Relaxed crystal structures

Co2Ir (Cmcm), relaxed in r2SCAN:
{"group": "Cmcm", "cell": {"a": 3.652, "b": 10.987, "c": 3.679}, "sites": [["Co", "4c", 0, 0.087, 0.25], ["Co", "4c", 0, 0.751, 0.25], ["Ir", "4c", 0, 0.4123, 0.25]]}
